Relaxed crystal structures

CaTc2Ge2 (Imma), relaxed in r2SCAN:
{"group": "Imma", "cell": {"a": 4.186, "b": 4.123, "c": 21.814}, "sites": [["Ca", "4e", 0, 0.25, 0.5918], ["Tc", "4e", 0, 0.25, 0.7832], ["Tc", "4e", 0, 0.25, 0.2841], ["Ge", "4e", 0, 0.25, 0.0301], ["Ge", "4e", 0, 0.25, 0.1461]]}

Mo2Ge3 (P-4c2), relaxed in r2SCAN:
{"group": "P-4c2", "cell": {"a": 5.887, "c": 9.648}, "sites": [["Mo", "2b", 0.5, 0.5, 0.25], ["Mo", "2c", 0, 0, 0], ["Mo", "4i", 0, 0.5, 0.1304], ["Ge", "4e", 0.1664, 0.1664, 0.25], ["Ge", "8j", 0.3477, 0.2013, 0.5906]]}

Zr2RuGe2 (C2/m), relaxed in r2SCAN:
{"group": "C2/m", "cell": {"a": 10.194, "b": 4.093, "c": 9.69, "beta": 118.06}, "sites": [["Zr", "4i", 0.0021, 0, 0.326], ["Zr", "4i", 0.1822, 0, 0.1], ["Ru", "4i", 0.2786, 0, 0.627], ["Ge", "4i", 0.3578, 0, 0.4216], ["Ge", "4i", 0.4766, 0, 0.1224]]}

SrTc2Ge2 (Imma), relaxed in r2SCAN:
{"group": "Imma", "cell": {"a": 4.173, "b": 4.275, "c": 22.245}, "sites": [["Sr", "4e", 0, 0.25, 0.1593], ["Tc", "4e", 0, 0.25, 0.4674], ["Tc", "4e", 0, 0.25, 0.9682], ["Ge", "4e", 0, 0.25, 0.5998], ["Ge", "4e", 0, 0.25, 0.7196]]}

ThMo2Ge2 (Imma), relaxed in r2SCAN:
{"group": "Imma", "cell": {"a": 4.385, "b": 4.398, "c": 20.802}, "sites": [["Th", "4e", 0, 0.25, 0.5959], ["Mo", "4e", 0, 0.25, 0.7835], ["Mo", "4e", 0, 0.25, 0.2851], ["Ge", "4e", 0, 0.25, 0.0257], ["Ge", "4e", 0, 0.25, 0.1464]]}

V2MoGe2 (P4/mbm), relaxed in r2SCAN:
{"group": "P4/mbm", "cell": {"a": 6.609, "c": 3.303}, "sites": [["V", "4h", 0.1635, 0.6635, 0.5], ["Mo", "2a", 0, 0, 0], ["Ge", "4g", 0.3641, 0.8641, 0]]}

CaRe2Ge2 (I4/mmm), relaxed in r2SCAN:
{"group": "I4/mmm", "cell": {"a": 4.054, "c": 11.052}, "sites": [["Ca", "2a", 0, 0, 0], ["Re", "4d", 0, 0.5, 0.25], ["Ge", "4e", 0, 0, 0.3836]]}

CaTc2Ge2 (C2/m), relaxed in r2SCAN:
{"group": "I2/m", "cell": {"a": 4.066, "b": 4.05, "c": 11.126, "beta": 85.86}, "sites": [["Ca", "2a", 0, 0, 0], ["Tc", "4i", 0.5569, 0, 0.2498], ["Ge", "4i", 0.0376, 0, 0.3836]]}

CaTc2Ge2 (C2/m), relaxed in PBEsol:
{"group": "I2/m", "cell": {"a": 4.022, "b": 4.024, "c": 11.085, "beta": 86}, "sites": [["Ca", "2a", 0, 0, 0], ["Tc", "4i", 0.5551, 0, 0.2492], ["Ge", "4i", 0.0365, 0, 0.3845]]}

CaTc2Ge2 (C2/m), no spin, relaxed in r2SCAN:
{"group": "I2/m", "cell": {"a": 4.063, "b": 4.048, "c": 11.138, "beta": 85.87}, "sites": [["Ca", "2a", 0, 0, 0], ["Tc", "4i", 0.5566, 0, 0.2498], ["Ge", "4i", 0.0372, 0, 0.3837]]}

Nb5TcGe4 (P4/m), relaxed in r2SCAN:
{"group": "P4/m", "cell": {"a": 6.748, "c": 3.588}, "sites": [["Nb", "4k", 0.1619, 0.6715, 0.5], ["Nb", "1a", 0, 0, 0], ["Tc", "1c", 0.5, 0.5, 0], ["Ge", "4j", 0.3722, 0.8585, 0]]}
